Relaxed surfaces of Bi13O20 (P23)

Miller indices refer to the conventional cell with roughly a = 10.3 Å. A slab's termination, or an adsorbate's site, needn't be the most stable one. Unless it was free, the lattice is the bulk crystal's, which may come from another functional.

A (111) slab (52 Bi and 80 O atoms), relaxed in r2SCAN with the first 56 atoms held:
132
Lattice="14.598 0 0 7.299 12.6422 0 0 0 25.2438" pbc="T T F"
Bi 8.729 0.812 10.327
Bi 3.638 4.677 10.327
Bi 9.53 7.154 10.327
O 16.412 6.467 10.491
O 11.993 7.838 10.491
O 15.389 10.979 10.491
O 5.481 0 10.711
O 11.857 4.747 10.711
O 4.559 7.895 10.711
Bi 12.359 0.091 11.328
Bi 1.198 1.894 11.328
Bi 7.299 4.214 11.295
Bi 8.34 10.657 11.328
Bi 13.232 6.437 11.4
Bi 17.005 8.24 11.4
Bi 13.557 10.607 11.4
O 0 0 11.573
O 9.902 0.453 11.992
O 2.749 0.673 11.982
O 12.641 2.044 11.982
O 7.299 2.328 11.962
O 2.741 3.84 11.992
O 5.665 5.157 11.962
O 8.933 5.157 11.962
O 9.254 8.348 11.992
O 14.598 8.428 12.023
O 6.508 9.925 11.982
Bi 4.812 1.423 12.054
Bi 10.96 3.456 12.054
Bi 6.125 7.764 12.054
O 11.939 6.893 13.19
O 17.257 6.893 13.19
O 14.598 11.499 13.19
Bi 15.964 5.053 13.357
Bi 10.992 8.932 13.357
Bi 16.837 11.299 13.357
O 15.383 2.552 13.477
O 9.117 10.687 13.477
O 19.294 12.046 13.477
O 12.784 4.207 13.688
O 19.161 8.968 13.688
O 11.849 12.109 13.688
Bi 14.598 8.428 14.275
Bi 8.356 2.248 14.39
Bi 13.541 2.262 14.37
Bi 5.068 4.281 14.39
Bi 8.473 6.113 14.39
Bi 20.467 10.596 14.37
Bi 9.786 12.427 14.37
O 7.299 4.214 14.604
O 6.514 1.503 14.961
O 17.203 4.664 14.98
O 10.039 4.89 14.961
O 5.343 6.249 14.961
O 10.035 8.054 14.98
O 16.555 12.566 14.98
O 14.645 2.924 7.279
O 9.808 11.139 7.279
O 19.341 11.221 7.279
Bi 11.177 0.576 7.543
Bi 2.21 2.675 7.543
Bi 8.51 9.391 7.543
Bi 0 0 7.776
O 4.194 0.866 7.841
O 9.158 1.879 7.838
O 11.751 3.199 7.841
O 4.348 3.772 7.838
O 8.392 6.991 7.838
O 5.952 8.577 7.841
Bi 5.644 2.308 8.387
Bi 9.777 3.734 8.387
Bi 6.476 6.6 8.387
Bi 15.657 6.451 8.498
Bi 12.356 8.499 8.498
Bi 15.78 10.334 8.498
O 14.598 8.428 8.706
O 12.961 0.816 8.915
O 1.525 1.01 8.915
O 7.411 10.817 8.915
Bi 13.489 3.406 8.956
O 13.805 5.723 8.98
O 17.337 9.093 8.98
Bi 19.502 9.979 8.956
O 12.652 10.468 8.98
Bi 10.803 11.899 8.956
O 16.489 4.057 9.126
O 9.867 8.976 9.126
O 17.438 12.251 9.126
O 7.299 4.214 9.311
O 4.682 2.686 10.296
O 9.931 2.712 10.296
O 7.284 7.244 10.296
Bi 12.219 5.591 15.133
O 14.747 6.316 15.129
Bi 18.245 7.787 15.133
O 12.694 9.355 15.129
O 16.353 9.613 15.129
Bi 13.33 11.907 15.133
O 0 0 15.216
O 14.609 3.074 16.132
O 9.956 11.096 16.132
O 19.23 11.114 16.132
Bi 10.918 0.369 16.512
O 8.715 2.483 16.538
Bi 2.16 3.002 16.512
O 5.092 3.853 16.538
O 8.09 6.306 16.538
Bi 8.819 9.271 16.512
O 4.679 0.431 16.668
O 11.885 3.836 16.668
O 5.333 8.375 16.668
Bi 0 0 17.234
Bi 6.408 2.296 17.184
Bi 9.406 4.401 17.184
Bi 6.083 5.945 17.184
Bi 15.559 6.417 17.166
Bi 12.376 8.601 17.166
Bi 15.859 10.266 17.166
O 14.598 8.428 17.292
O 13.694 5.745 17.747
O 17.374 8.987 17.747
O 12.726 10.553 17.747
O 12.912 0.93 17.77
O 1.648 0.995 17.77
O 7.336 10.717 17.77
Bi 13.562 3.634 17.949
Bi 19.267 9.928 17.949
Bi 10.964 11.722 17.949
O 7.299 4.214 17.957
O 16.091 4.262 17.965
O 10.243 9.218 17.965
O 17.46 11.805 17.965

A (110) slab (52 Bi and 80 O atoms), relaxed in r2SCAN with the first 56 atoms held:
132
Lattice="10.3223 0 0 0 14.598 0 0 0 29.1453" pbc="T T F"
O 0.097 4.558 11.708
O 5.263 11.862 11.715
Bi 5.042 3.693 11.964
Bi 10.141 10.937 11.981
Bi 1.875 5.933 12.122
Bi 6.986 13.168 12.097
Bi 8.447 6.101 12.29
Bi 3.337 13.424 12.353
O 9.167 0 12.557
O 3.778 1.956 12.741
O 8.947 9.256 12.737
O 3.861 7.299 12.762
O 6.544 1.818 12.879
O 1.375 9.113 12.881
Bi 8.481 2.487 13.154
Bi 3.348 9.706 13.163
Bi 6.975 9.538 13.331
Bi 1.841 2.231 13.411
O 7.828 4.55 13.528
O 2.668 11.858 13.526
O 1.91 0 13.624
O 7.042 7.299 13.583
O 2.495 4.694 13.672
O 10.225 6.514 13.664
O 7.654 11.995 13.663
O 5.059 13.807 13.66
Bi 5.28 6.258 14.529
Bi 5.28 1.041 14.616
Bi 0.181 8.356 14.561
Bi 0.181 13.541 14.584
O 10.225 0.785 15.481
O 2.495 2.605 15.473
O 1.91 7.299 15.521
O 5.059 8.09 15.486
O 7.654 9.902 15.482
O 7.042 0 15.563
O 7.828 2.749 15.617
O 2.668 10.039 15.62
Bi 1.841 5.068 15.735
Bi 6.975 12.359 15.815
Bi 8.481 4.812 15.991
Bi 3.348 12.19 15.983
O 6.544 5.481 16.267
O 1.375 12.784 16.265
O 3.861 0 16.383
O 3.778 5.343 16.404
O 8.947 12.641 16.408
O 9.167 7.299 16.589
Bi 3.337 8.473 16.792
Bi 8.447 1.198 16.856
Bi 1.875 1.366 17.024
Bi 6.986 8.729 17.048
Bi 5.042 3.606 17.181
Bi 10.141 10.96 17.165
O 0.097 2.741 17.437
O 5.263 10.035 17.431
Bi 9.754 6.341 7.476
Bi 4.78 13.531 7.568
O 2.71 14.431 7.75
O 7.752 7.059 7.952
O 5.251 0.855 8.169
O 10.19 8.205 8.244
O 2.461 10.501 8.305
O 7.637 2.838 8.378
O 2.58 3.043 8.435
O 7.523 10.157 8.464
Bi 1.745 12.575 8.62
Bi 3.187 5.098 8.708
Bi 6.911 4.784 8.811
O 1.19 5.572 8.835
Bi 8.365 12.085 8.776
O 6.451 12.871 8.9
O 8.98 5.149 9.113
O 9.038 14.498 9.186
O 3.763 12.72 9.324
Bi 3.341 1.382 9.354
Bi 8.376 8.571 9.421
O 3.688 7.399 9.52
Bi 1.832 8.969 9.538
Bi 6.955 1.347 9.601
Bi 0.046 3.596 9.827
Bi 4.925 10.785 9.93
O 5.214 2.717 10.137
O 10.295 10.145 10.1
O 1.039 13.152 10.693
Bi 10.127 0.261 10.823
O 3.296 4.721 10.839
O 1.324 1.581 10.88
O 8.859 2.22 10.923
O 6.853 4.816 10.913
O 8.338 11.864 10.916
Bi 5.111 7.176 11.004
O 3.126 10.145 11.016
O 5.997 9.071 11.099
O 5.997 12.826 18.046
Bi 5.111 0.123 18.141
O 3.126 11.752 18.129
O 6.853 2.483 18.232
O 8.859 5.079 18.222
O 8.338 10.033 18.229
O 3.296 2.578 18.307
O 1.324 5.718 18.265
Bi 10.127 7.038 18.323
O 1.039 8.745 18.453
O 5.214 4.582 19.008
O 10.295 11.752 19.045
Bi 4.925 11.112 19.216
Bi 0.046 3.703 19.318
Bi 6.955 5.952 19.544
Bi 1.832 12.928 19.607
O 3.688 14.498 19.625
Bi 8.376 13.326 19.725
Bi 3.341 5.917 19.792
O 3.763 9.177 19.821
O 8.98 2.15 20.032
O 9.038 7.399 19.96
O 6.451 9.026 20.245
O 1.19 1.727 20.31
Bi 6.911 2.515 20.334
Bi 3.187 2.201 20.438
Bi 8.365 9.812 20.369
Bi 1.745 9.322 20.526
O 2.58 4.256 20.71
O 7.523 11.74 20.681
O 7.637 4.461 20.767
O 2.461 11.396 20.84
O 10.19 13.692 20.901
O 5.251 6.444 20.976
O 7.752 0.24 21.194
O 2.71 7.466 21.395
Bi 4.78 8.366 21.577
Bi 9.754 0.958 21.669

A (111) slab (52 Bi and 80 O atoms), relaxed in r2SCAN with the first 63 atoms held:
132
Lattice="14.598 0 0 7.299 12.6422 0 0 0 25.4812" pbc="T T F"
Bi 15.964 5.053 10.394
Bi 10.992 8.932 10.394
Bi 16.837 11.299 10.394
O 15.383 2.552 10.514
O 9.117 10.687 10.514
O 19.294 12.046 10.514
O 12.784 4.207 10.725
O 19.161 8.968 10.725
O 11.849 12.109 10.725
Bi 14.598 8.428 11.313
Bi 8.356 2.248 11.427
Bi 13.541 2.262 11.408
Bi 5.068 4.281 11.427
Bi 8.473 6.113 11.427
Bi 20.467 10.596 11.408
Bi 9.786 12.427 11.408
O 7.299 4.214 11.641
O 6.514 1.503 11.998
O 17.203 4.664 12.017
O 10.039 4.89 11.998
O 5.343 6.249 11.998
O 10.035 8.054 12.017
O 16.555 12.566 12.017
Bi 12.19 5.654 12.094
O 14.598 6.304 12.063
Bi 18.204 7.73 12.094
O 12.759 9.49 12.063
O 16.437 9.49 12.063
Bi 13.4 11.9 12.094
O 0 0 12.292
O 14.598 3.119 13.19
O 10 11.083 13.19
O 19.196 11.083 13.19
Bi 10.937 0.463 13.324
Bi 2.231 2.939 13.324
Bi 8.729 9.24 13.324
O 9.113 2.253 13.488
O 4.694 3.624 13.488
O 8.09 6.765 13.488
O 4.558 0.533 13.708
O 11.858 3.681 13.708
O 5.481 8.429 13.708
Bi 0 0 14.292
Bi 15.639 6.443 14.325
Bi 12.359 8.519 14.325
Bi 15.796 10.322 14.325
Bi 5.933 2.223 14.397
Bi 9.706 4.026 14.397
Bi 6.258 6.393 14.397
O 14.598 8.428 14.57
O 1.634 0.943 14.959
O 12.964 0.943 14.959
O 16.553 4.134 14.989
O 7.299 4.214 15.02
O 13.807 5.711 14.979
O 9.902 8.882 14.989
O 17.347 9.101 14.979
O 12.641 10.472 14.979
O 7.299 10.756 14.959
O 17.339 12.269 14.989
Bi 13.424 3.55 15.051
Bi 19.409 9.851 15.051
Bi 10.96 11.884 15.051
O 4.893 2.85 7.338
O 9.684 2.812 7.338
O 7.32 6.98 7.338
Bi 8.496 0.928 7.607
Bi 3.854 4.821 7.607
Bi 9.547 6.894 7.607
Bi 7.299 4.214 7.756
O 6.11 0.149 7.935
O 11.414 5.216 7.935
O 16.377 6.079 7.896
O 4.373 7.277 7.935
O 11.674 8.062 7.896
O 15.743 11.143 7.896
Bi 12.999 6.616 8.404
Bi 16.967 7.95 8.404
Bi 13.828 10.719 8.404
Bi 12.351 0.127 8.545
Bi 1.233 1.882 8.545
Bi 8.312 10.633 8.545
O 0 0 8.796
Bi 5.06 1.597 8.995
O 7.376 2.393 8.957
Bi 10.685 3.584 8.995
O 5.683 5.058 8.957
O 8.838 5.191 8.957
Bi 6.152 7.461 8.995
O 2.755 0.657 9.102
O 12.651 2.058 9.102
O 6.49 9.927 9.102
O 9.85 0.55 9.186
O 2.85 3.837 9.186
O 9.197 8.256 9.186
O 14.598 8.428 9.186
O 12.104 6.967 10.367
O 17.111 6.999 10.367
O 14.579 11.319 10.367
O 9.904 2.633 16.173
O 4.627 2.748 16.173
O 7.365 7.261 16.173
O 15.961 6.727 16.55
O 12.443 8.098 16.55
O 15.389 10.459 16.55
Bi 8.857 0.733 16.559
Bi 3.506 4.605 16.559
Bi 9.535 7.304 16.559
O 11.93 4.743 16.673
O 19.123 7.96 16.673
O 12.741 12.581 16.673
Bi 7.299 4.214 17.109
Bi 12.399 0.185 17.155
Bi 1.26 1.812 17.155
Bi 13.736 6.534 17.218
Bi 16.67 8.629 17.218
Bi 13.388 10.122 17.218
Bi 8.239 10.645 17.155
O 0 0 17.629
O 2.821 0.574 17.604
O 12.691 2.157 17.604
O 6.385 9.912 17.604
O 7.252 2.298 17.657
O 8.982 5.131 17.657
O 5.663 5.213 17.657
Bi 4.765 1.445 17.899
Bi 10.964 3.404 17.899
Bi 6.168 7.793 17.899
O 10.305 0.569 17.977
O 2.639 3.434 17.977
O 8.953 8.64 17.977
O 14.598 8.428 18.069

A (221) slab (78 Bi and 120 O atoms), relaxed in r2SCAN with the first 85 atoms held:
198
Lattice="14.598 0 0 7.299 21.897 0 0 0 26.7436" pbc="T T F"
O 5.665 8.388 11.216
O 8.933 8.388 11.216
O 9.117 14.121 11.169
O 5.481 3.085 11.415
Bi 15.796 5.075 11.494
Bi 10.992 12.4 11.53
O 2.741 7.129 11.603
Bi 9.786 16.039 11.554
O 8.09 1.425 11.656
O 13.813 17.853 11.655
Bi 10.96 6.776 11.767
O 4.563 12.525 11.839
O 11.939 10.392 11.924
O 17.257 10.392 11.924
Bi 12.359 3.34 11.985
O 7.299 5.665 11.986
O 12.641 5.398 12.082
Bi 5.869 14.276 12.053
O 16.555 16.339 12.103
O 14.598 3.319 12.245
Bi 4.812 4.819 12.321
O 7.299 16.486 12.346
Bi 13.4 15.718 12.358
O 7.299 19.732 12.362
Bi 1.041 1.343 12.55
O 9.902 3.87 12.525
O 2.749 4.079 12.455
Bi 9.53 19.596 12.54
O 11.993 20.299 12.511
Bi 6.258 1.314 12.632
Bi 15.964 8.668 12.586
Bi 14.598 12.165 12.551
O 19.157 20.414 12.707
O 16.412 18.98 12.885
O 12.759 13.391 12.985
O 16.437 13.391 12.985
O 12.784 7.943 13.135
Bi 18.236 17.213 13.214
Bi 8.473 9.968 13.291
O 10.035 11.997 13.331
Bi 17.005 20.934 13.276
O 13.807 0.816 13.378
O 15.383 6.294 13.383
Bi 18.204 11.706 13.493
O 10 15.23 13.635
O 19.196 15.23 13.635
O 11.857 17.384 13.564
Bi 5.068 8.206 13.79
O 5.343 10.255 13.804
Bi 13.232 19.199 13.767
O 9.254 21.199 13.817
O 14.598 21.284 13.824
O 14.598 10.326 13.852
O 7.299 8.199 14.014
Bi 20.723 20.653 14.036
O 7.299 2.659 14.112
Bi 12.19 9.709 14.058
O 11.995 3.264 14.24
O 10.039 8.947 14.174
Bi 9.538 2.512 14.327
Bi 8.356 6.249 14.343
Bi 13.541 6.257 14.321
O 17.203 8.735 14.254
Bi 8.729 13.494 14.266
Bi 7.299 17.031 14.272
O 4.55 3.382 14.425
O 1.818 1.956 14.609
O 8.933 18.12 14.657
O 20.263 18.12 14.657
O 5.481 12.817 14.856
Bi 15.796 14.807 14.935
Bi 3.693 0.235 14.971
Bi 2.487 3.874 14.995
O 17.339 16.861 15.044
O 6.514 5.688 15.096
O 8.09 11.157 15.097
Bi 10.96 16.508 15.208
O 11.862 0.36 15.28
Bi 12.359 13.072 15.426
O 7.299 15.397 15.427
O 11.939 20.124 15.365
O 17.257 20.124 15.365
Bi 13.168 2.111 15.494
O 9.256 4.174 15.544
O 12.641 15.13 15.523
O 14.754 5.673 7.224
O 4.404 5.579 7.462
Bi 15.579 7.666 7.456
Bi 2.496 4.525 7.668
O 11.702 5.329 7.667
Bi 9.719 5.929 8.126
Bi 11.207 2.587 8.194
O 9.099 4.007 8.18
O 13.752 7.955 8.322
O 11.872 0.573 8.486
O 2.216 0.887 8.568
Bi 14.766 2.08 8.585
O 4.093 3.163 8.612
Bi 5.745 4.591 8.65
O 7.573 10.962 8.711
Bi 13.317 5.793 8.844
O 2.119 6.34 8.815
O 7.32 6.643 8.898
O 11.303 10.567 9.061
O 12.945 3.242 9.342
O 16.431 8.984 9.282
Bi 9.356 9.74 9.261
O 4.343 10.514 9.332
Bi 8.361 12.973 9.301
Bi 8.325 20.775 9.282
O 1.428 3.563 9.434
Bi 3.675 7.602 9.765
Bi 16.814 10.962 9.829
O 20.594 20.232 9.764
Bi 8.515 0.258 9.912
O 10.142 2.187 10.008
Bi 12.903 9.554 10.011
O 6.447 13.121 10.016
Bi 3.44 1.762 10.052
O 11.75 7.663 10.108
O 8.267 18.612 10.069
O 5.234 0.447 10.185
O 14.588 0.723 10.199
O 9.986 5.538 10.239
O 4.837 5.623 10.276
Bi 12.402 20.297 10.406
Bi 5.938 10.996 10.452
Bi 19.486 21.881 10.472
O 9.162 11.401 10.639
O 14.566 20.391 10.621
O 14.722 11.109 10.669
O 17.305 21.02 10.732
Bi 8.752 3.719 10.754
Bi 7.248 7.24 10.784
O 9.77 20.949 10.824
Bi 6.4 18.448 10.894
O 14.667 14.577 11.043
Bi 15.676 18.414 10.982
Bi 16.824 14.519 11.121
O 19.098 15.405 11.052
O 11.767 15.502 11.099
O 14.665 4.351 15.746
O 10.191 13.61 15.748
O 17.418 13.77 15.676
Bi 19.37 14.614 15.65
O 14.567 7.579 15.766
Bi 15.482 10.984 15.823
O 14.589 13.139 15.755
Bi 6.033 3.614 15.877
Bi 6.17 10.819 15.873
O 4.851 8.191 15.955
Bi 7.391 0.026 16.097
Bi 16.769 7.574 16.17
O 11.79 8.318 16.205
Bi 16.244 18.42 16.236
O 8.92 6.964 16.342
Bi 9.589 8.947 16.415
O 5.286 0.836 16.59
O 9.499 1.554 16.557
O 13.619 10.523 16.579
O 9.938 21.676 16.722
Bi 10.974 5.074 16.82
O 7.304 9.071 16.792
O 12.828 17.569 16.751
Bi 8.686 19.902 16.756
O 14.427 19.988 16.802
O 15.35 15.91 16.855
O 2.711 3.058 17.017
O 4.704 5.108 17
Bi 6.309 7.104 16.962
O 12.177 3.278 17.074
Bi 18.233 21.616 17.055
O 16.101 9.241 17.164
O 20.104 20.162 17.283
Bi 13.534 8.519 17.4
O 10.228 18.725 17.361
Bi 12.253 19.503 17.389
Bi 13.47 15.737 17.478
Bi 19.645 18.092 17.557
Bi 14.622 4.888 17.692
O 17.635 18.557 17.793
O 12.992 6.028 17.93
O 16.265 6.002 17.939
Bi 1.51 1.48 18.018
O 12.606 0.785 18.202
Bi 8.655 2.542 18.265
O 7.392 0.765 18.386
O 5.514 2.989 18.638
Bi 3.7 4.117 18.62
O 10.331 4.309 18.599
O 8.132 20.782 18.641
Bi 5.272 0.947 18.756
O 14.807 3.257 18.838
Bi 11.954 2.628 19.157
O 10.139 1.593 19.339
O 3.056 1.819 19.295
Bi 20.766 20.7 19.325
O 20.366 18.603 19.418

A (211) slab (78 Bi and 120 O atoms), relaxed in r2SCAN with the first 73 atoms held:
198
Lattice="14.598 0 0 0 17.8788 0 0 0 27.6405" pbc="T T F"
O 8.09 12.606 11.444
O 8.084 3.665 11.45
Bi 13.4 0.033 11.841
Bi 13.424 9.054 11.846
O 1.957 0.687 11.991
O 1.956 9.625 11.982
O 7.299 9.69 12.038
Bi 1.041 12.023 12.126
Bi 8.729 14.994 12.115
Bi 1.057 3.075 12.209
Bi 6.242 3.094 12.195
O 5.485 5.155 12.2
Bi 8.665 6.064 12.17
Bi 6.258 11.952 12.177
O 5.481 14.101 12.206
O 7.299 0.667 12.275
O 13.813 2.182 12.499
O 13.807 11.115 12.498
O 4.64 7.854 12.626
O 9.958 7.854 12.626
O 4.598 16.776 12.602
O 10 16.776 12.602
Bi 12.359 13.98 12.818
Bi 12.367 4.992 12.887
O 0 13.813 13.018
O 0 4.857 13.066
Bi 3.638 0.759 13.403
Bi 1.198 15.68 13.419
Bi 1.174 6.718 13.497
Bi 3.693 9.721 13.463
O 9.904 5.155 13.571
O 2.74 5.375 13.628
O 9.902 14.101 13.565
O 2.749 14.312 13.629
O 11.857 0.697 13.788
O 11.862 9.644 13.787
Bi 4.812 14.994 13.946
Bi 4.892 6.064 13.973
O 12.642 6.656 14.081
O 12.641 15.604 14.085
Bi 7.299 0 14.161
O 1.814 2.392 14.154
Bi 9.53 3.094 14.228
O 7.299 3.308 14.161
O 7.299 6.687 14.161
Bi 7.299 8.939 14.161
O 1.818 11.335 14.162
O 7.299 12.196 14.161
O 7.299 15.878 14.161
Bi 9.538 11.952 14.252
O 11.993 3.685 14.611
O 11.995 12.616 14.615
Bi 10.96 16.911 14.624
Bi 10.905 8.021 14.665
O 2.736 8.352 14.701
O 2.741 17.294 14.694
O 4.559 3.665 14.837
O 4.55 12.606 14.835
Bi 13.232 2.061 15.001
Bi 13.168 10.951 14.973
O 5.665 0.667 15.104
O 8.933 0.667 15.104
O 5.46 9.69 15.223
O 9.138 9.69 15.223
Bi 2.407 3.761 15.602
Bi 2.487 12.678 15.584
O 0.791 6.646 15.658
O 0.785 15.585 15.664
Bi 6.125 3.094 16.06
Bi 6.101 11.952 16.055
O 9.254 3.665 16.196
O 9.256 12.606 16.205
O 0 3.731 16.252
O 0.913 9.703 7.494
O 1.047 0.863 7.634
Bi 13.747 0.213 7.94
O 9.065 6.642 7.974
Bi 8.393 8.674 8.003
Bi 13.68 8.931 8.007
O 13.2 2.325 8.073
Bi 0.997 3.144 8.134
O 14.2 6.758 8.1
Bi 0.857 11.823 8.058
Bi 8.253 0.386 8.176
O 13.991 15.8 8.208
O 11.176 4.566 8.339
O 13.308 11.141 8.334
O 6.395 8.501 8.496
O 11.758 13.632 8.478
O 6.362 17.54 8.479
Bi 5.316 10.765 8.658
Bi 5.099 1.965 8.755
O 7.287 2.139 8.837
O 2.043 14.08 8.778
O 1.984 5.136 8.904
O 7.394 10.952 8.915
Bi 10.898 6.542 9.05
Bi 8.66 3.919 9.32
Bi 8.525 12.675 9.325
Bi 11.462 15.478 9.324
O 9.937 2.241 9.433
O 2.36 2.335 9.538
O 2.198 11.183 9.54
O 10.042 11.295 9.484
Bi 12.095 3.16 9.606
O 4.373 15.655 9.609
O 4.326 6.803 9.708
Bi 0.328 14.846 9.69
Bi 0.216 6.001 9.838
Bi 12.16 12.048 9.818
O 5.289 12.564 9.827
Bi 2.172 0.203 9.903
O 14.39 3.939 9.857
O 14.494 0.331 9.994
O 5.264 3.63 9.98
O 9.149 8.375 9.955
O 14.555 8.993 9.978
Bi 2.27 9.074 9.967
O 14.471 12.866 10.012
O 8.947 17.396 9.956
O 4.668 0.733 10.424
O 4.713 9.679 10.382
Bi 3.626 13.915 10.376
Bi 3.521 5.111 10.502
Bi 5.827 16.804 10.548
O 11.801 0.435 10.591
O 10.051 5.379 10.627
Bi 5.892 7.889 10.602
O 11.84 9.537 10.628
O 10.173 14.408 10.649
O 13.041 15.365 10.804
O 13.137 6.412 10.955
O 1.491 15.709 11.094
O 1.641 6.641 11.168
Bi 9.823 0.798 11.348
Bi 9.739 9.763 11.345
Bi 13.44 6.008 16.212
Bi 1.348 9.214 16.24
Bi 8.253 6.201 16.25
Bi 8.467 14.995 16.294
Bi 1.332 17.85 16.274
O 12.734 8.084 16.433
O 12.904 17.117 16.395
Bi 13.612 14.893 16.468
O 2.774 1.858 16.683
O 11.755 10.737 16.664
O 14.53 12.657 16.664
O 6.609 14.085 16.693
O 6.458 5.191 16.825
O 11.964 1.954 16.943
Bi 4.969 8.288 16.931
O 2.819 10.835 16.87
O 7.164 7.878 17.139
Bi 4.752 16.923 17.105
Bi 8.592 9.927 17.37
Bi 8.337 0.678 17.466
O 7.388 16.444 17.625
Bi 10.935 12.579 17.671
O 2.64 17.127 17.723
O 10.011 17.272 17.689
O 2.365 8.213 17.755
O 9.873 8.297 17.795
Bi 10.589 3.536 17.919
Bi 2.056 6.105 17.857
O 14.384 9.939 17.972
Bi 12.536 0.233 18.135
O 5.209 0.773 18.117
O 0.01 1 18.117
O 4.735 3.537 18.114
Bi 12.368 9.268 18.12
Bi 14.495 3.149 18.341
O 5.221 9.802 18.285
O 5.229 12.532 18.317
O 2.457 13.269 18.277
O 9.206 14.331 18.299
O 9.036 5.517 18.444
O 14.445 6.188 18.468
O 14.522 15.29 18.514
O 4.258 6.438 18.581
Bi 0.325 11.978 18.594
Bi 3.427 1.931 18.672
O 9.469 2.014 18.746
O 9.931 11.077 18.661
O 1.888 3.75 18.753
Bi 3.708 11.208 18.806
Bi 6.314 14.313 18.824
O 4.7 15.548 18.785
Bi 5.784 5.145 18.871
O 11.811 15.551 18.972
O 12.977 12.722 19.303
Bi 2.052 15.038 19.256
Bi 9.87 15.986 19.356
Bi 9.583 7.153 19.523
O 11.659 7.043 19.556
O 12.435 4.171 19.682
Bi 13.262 5.898 20.235
Bi 13.427 14.527 20.268
O 0.834 13.881 20.603
